Relaxed surfaces of SbSn4 (C2/m)

Miller indices refer to the conventional cell with roughly a = 13.0 Å, b = 4.3 Å, c = 5.3 Å, beta = 105.8°. A slab's termination, or an adsorbate's site, needn't be the most stable one. Unless it was free, the lattice is the bulk crystal's, which may come from another functional.

A (40-1) slab (5 Sb and 20 Sn atoms), relaxed in r2SCAN with the first 5 atoms held:
25
Lattice="4.3217 0 0 2.1608 10.8497 0 0 0 26.5928" pbc="T T F"
Sn 4.322 0.062 13.305
Sn 2.161 2.144 13.288
Sn 4.322 4.354 13.319
Sb 2.161 6.528 13.296
Sn 4.322 8.701 13.273
Sb 4.309 4.249 6.874
Sn 2.154 10.753 6.966
Sn 2.146 2.162 7.288
Sn 2.153 6.449 7.26
Sn 4.311 8.663 7.32
Sn 4.314 4.366 9.821
Sb 4.315 0.015 9.883
Sn 2.153 6.437 10.233
Sn 2.161 2.168 10.316
Sn 4.32 8.695 10.296
Sn 4.321 0.038 16.277
Sn 4.323 4.361 16.297
Sn 2.169 6.618 16.359
Sb 2.168 2.191 16.71
Sn 4.329 8.689 16.771
Sn 0.015 0.043 19.305
Sn 4.333 4.392 19.273
Sn 2.169 6.606 19.333
Sn 2.168 2.303 19.627
Sb 4.334 8.806 19.718

A (111) slab (5 Sb and 20 Sn atoms), relaxed in r2SCAN with the first 5 atoms held:
25
Lattice="6.8383 0 0 0.009 6.8667 0 0 0 26.5913" pbc="T T F"
Sn 6.832 0.029 13.265
Sn 2.742 1.444 13.293
Sb 5.492 2.798 13.296
Sn 1.403 4.152 13.298
Sn 4.152 5.566 13.327
Sb 4.083 5.451 7.052
Sn 5.445 2.678 7.166
Sn 1.31 4.086 7.21
Sn 2.773 1.334 7.291
Sn 6.805 6.825 7.294
Sn 4.102 5.385 10.007
Sn 5.45 2.688 10.21
Sb 1.357 4.027 10.165
Sn 2.718 1.266 10.255
Sn 0.012 6.817 10.273
Sn 1.427 4.329 16.336
Sn 4.142 5.645 16.318
Sb 2.789 1.569 16.427
Sn 5.533 2.907 16.381
Sn 0.043 0.21 16.584
Sn 1.373 4.262 19.301
Sn 4.188 5.637 19.297
Sn 2.836 1.509 19.381
Sn 5.539 2.918 19.425
Sb 0.062 0.144 19.539

A (20-1) slab (6 Sb and 24 Sn atoms), relaxed in r2SCAN with the first 12 atoms held:
30
Lattice="4.3217 0 0 0 14.4242 0 0 0 28.1204" pbc="T T F"
Sb 2.161 4.604 11.753
Sb 0 11.816 11.753
Sn 0 2.646 12.699
Sn 2.161 9.859 12.699
Sn 2.161 0.633 13.61
Sn 0 7.845 13.61
Sn 2.161 5.968 14.511
Sn 0 13.18 14.511
Sn 0 3.954 15.422
Sn 2.161 11.166 15.422
Sb 2.161 1.996 16.367
Sb 0 9.208 16.367
Sb 0 14.271 7.041
Sn 0 4.918 7.828
Sn 2.161 12.705 8.191
Sn 2.161 3.349 9.083
Sn 0 10.468 9.067
Sn 0 1.33 9.506
Sn 2.161 8.551 10.061
Sn 0 6.506 10.34
Sn 2.161 13.752 10.963
Sn 0 0.061 17.158
Sn 2.161 7.307 17.781
Sn 0 5.261 18.06
Sn 2.161 12.482 18.615
Sn 0 10.464 19.038
Sn 2.161 3.345 19.054
Sn 0 1.107 19.93
Sn 2.161 8.894 20.293
Sb 2.161 13.966 21.079

A (510) slab (6 Sb and 24 Sn atoms), relaxed in r2SCAN:
30
Lattice="5.2996 0 0 -1.7505 12.496 0 0 0 25.1934" pbc="T T F"
Sn 1.644 2.65 7.108
Sb 1.818 10.012 7.079
Sn 3.6 4.96 7.176
Sn 0.022 7.518 7.294
Sn 0.021 0.061 7.383
Sn 3.376 1.422 9.148
Sb 1.866 6.233 9.184
Sn 3.477 8.865 9.206
Sn 0.221 11.236 9.201
Sn 0.029 3.781 9.368
Sn -0.015 0.106 11.53
Sn 1.778 10.029 11.468
Sb 1.818 2.533 11.588
Sn 3.619 5.075 11.561
Sn 0.05 7.59 11.598
Sn 1.796 6.314 13.595
Sn 3.527 8.829 13.632
Sb 0.029 11.371 13.606
Sn 3.612 1.302 13.664
Sn 0.069 3.875 13.726
Sn 1.817 10.123 15.825
Sn 1.626 2.668 15.992
Sn 3.669 5.039 15.987
Sb -0.02 7.671 16.01
Sn -1.529 12.482 16.046
Sn 3.577 1.347 17.81
Sn 1.825 6.386 17.899
Sn 3.546 8.944 18.017
Sb 0.029 3.892 18.115
Sn 0.203 11.254 18.085
